Relaxed structures: F-43m AgI(110) on Fm-3m CeO2(110)

2 cells of AgI(110) on 3 of CeO2(110), with [001] along [1-1-2]; the film is strained by +2.0% and +2.0% in the plane and −2.6% along its normal. The learned potential PET-MAD placed the film on the substrate, for up to three pairs of terminations. DFT then relaxed up to 6 Å on each side of the interface, with the rest of the substrate held and the rest of the film rigid, and the same atoms of each slab alone.

The interface (16 Ag, 30 Ce, 16 I and 60 O atoms), relaxed in r2SCAN+rVV10:
122
Lattice="3.8341 5.4222 0 -7.6681 5.4222 0 0 0 50.4" pbc="T T F"
O 0 1.415 7.609
O -3.842 3.987 7.613
O -0.008 3.988 7.613
O -3.834 6.837 7.609
O 0 6.837 7.609
O -3.843 9.41 7.613
Ce -1.916 2.706 7.737
Ce -5.75 8.128 7.737
Ce -1.916 8.128 7.737
Ce -3.833 5.419 9.373
Ce 0.001 5.419 9.373
Ce -3.833 10.841 9.373
O -1.915 1.36 9.484
O -1.917 4.057 9.484
O 1.917 4.057 9.484
O -5.748 6.782 9.484
O -1.915 6.782 9.484
O -1.917 9.479 9.484
O 0.001 1.354 11.4
Ce -1.917 2.711 11.444
Ce 1.918 2.711 11.444
O -3.835 4.06 11.399
O -0.001 4.06 11.399
O -3.833 6.776 11.4
O 0.001 6.776 11.4
Ce -1.916 8.133 11.444
O -3.835 9.482 11.399
Ce 0 0 13.308
O -1.917 1.356 13.308
O -5.751 4.067 13.308
O -1.917 4.067 13.308
O 1.917 4.067 13.308
Ce -3.834 5.422 13.308
Ce 0 5.422 13.308
O -5.751 6.778 13.308
O -1.917 6.778 13.308
O 0 1.356 15.225
Ce -1.917 2.711 15.225
Ce 1.917 2.711 15.225
O -3.834 4.067 15.225
O 0 4.067 15.225
O -3.834 6.778 15.225
O 0 6.778 15.225
Ce -1.917 8.133 15.225
O -3.834 9.489 15.225
Ce 0 0 17.142
O -1.917 1.356 17.142
O -5.751 4.067 17.142
O -1.917 4.067 17.142
O 1.917 4.067 17.142
Ce -3.834 5.422 17.142
Ce 0 5.422 17.142
O -5.751 6.778 17.142
O -1.917 6.778 17.142
O 0 1.356 19.059
Ce -1.917 2.711 19.059
Ce 1.917 2.711 19.059
O -3.834 4.067 19.059
O 0 4.067 19.059
O -3.834 6.778 19.059
O 0 6.778 19.059
Ce -1.917 8.133 19.059
O -3.834 9.489 19.059
O -1.906 1.356 20.985
O -5.756 4.073 20.989
O -1.904 4.064 20.981
O 1.912 4.068 20.962
Ce -3.834 5.426 20.952
Ce 0.002 5.425 20.953
Ce 3.834 5.421 20.953
O -5.759 6.781 20.981
O -1.922 6.773 20.964
O 0.02 1.358 22.926
Ce -1.913 2.713 22.93
O -3.805 4.07 22.896
O 0.044 4.089 22.912
O -3.843 6.779 22.87
O -0.016 6.78 22.874
Ce -5.743 8.136 22.948
O -3.899 9.503 22.887
Ce -1.927 8.139 22.96
O -5.807 4.181 24.662
Ce -7.648 5.423 24.701
Ce -3.834 5.431 24.678
Ce -0.03 5.455 24.689
O 1.844 6.729 24.744
O -1.852 4.125 24.771
O -1.925 6.715 24.759
O -5.673 6.761 24.816
O 1.948 4.129 24.923
Ag -2.154 2.754 26.651
Ag -5.451 8.237 26.717
I -0.077 1.277 27.715
I -4.133 4.318 27.685
I -0.456 5.231 29.093
I -4.191 8.063 29.215
Ag -1.371 7.807 29.499
Ag 2.231 5.116 29.653
I -0.412 1.388 31.592
Ag -1.414 4.036 31.594
I -4.246 4.099 31.592
Ag -5.248 6.747 31.594
Ag 2.42 5.391 33.836
I -0.412 5.455 33.835
Ag -1.414 8.102 33.836
I -4.246 8.166 33.835
I -0.412 1.388 36.077
Ag -1.414 4.036 36.078
I -4.246 4.099 36.077
Ag -5.248 6.747 36.078
Ag 2.42 5.391 38.321
I -0.412 5.455 38.319
Ag -1.414 8.102 38.321
I -4.246 8.166 38.319
I -0.18 1.377 40.478
I -4.014 4.088 40.478
Ag -1.077 3.992 40.726
Ag -4.911 6.703 40.726
Ag 1.621 5.106 41.498
Ag -2.213 7.817 41.498
I -0.716 5.802 42.811
I -4.55 8.513 42.811

The strained slab of F-43m AgI(110) alone (16 Ag and 16 I atoms), relaxed in r2SCAN+rVV10:
32
Lattice="3.8341 5.4222 0 -7.6681 5.4222 0 0 0 28.8" pbc="T T F"
I -0.639 1.717 6.542
I -4.481 4.434 6.548
Ag -2.135 3.728 7.85
Ag -5.975 6.447 7.873
Ag 2.808 5.34 8.627
Ag -1.017 8.055 8.631
I -0.129 5.439 8.897
I -3.958 8.153 8.89
I -0.385 1.39 11.039
Ag -1.387 4.038 11.04
I -4.219 4.101 11.039
Ag -5.221 6.749 11.04
Ag 2.447 5.393 13.283
I -0.385 5.457 13.281
Ag -1.387 8.104 13.283
I -4.219 8.168 13.281
I -0.385 1.39 15.524
Ag -1.387 4.038 15.525
I -4.219 4.101 15.524
Ag -5.221 6.749 15.525
Ag 2.447 5.393 17.767
I -0.385 5.457 17.766
Ag -1.387 8.104 17.767
I -4.219 8.168 17.766
I -0.153 1.379 19.924
I -3.987 4.09 19.924
Ag -1.05 3.994 20.172
Ag -4.884 6.705 20.172
Ag 1.649 5.108 20.945
Ag -2.186 7.819 20.945
I -0.689 5.804 22.258
I -4.523 8.515 22.258
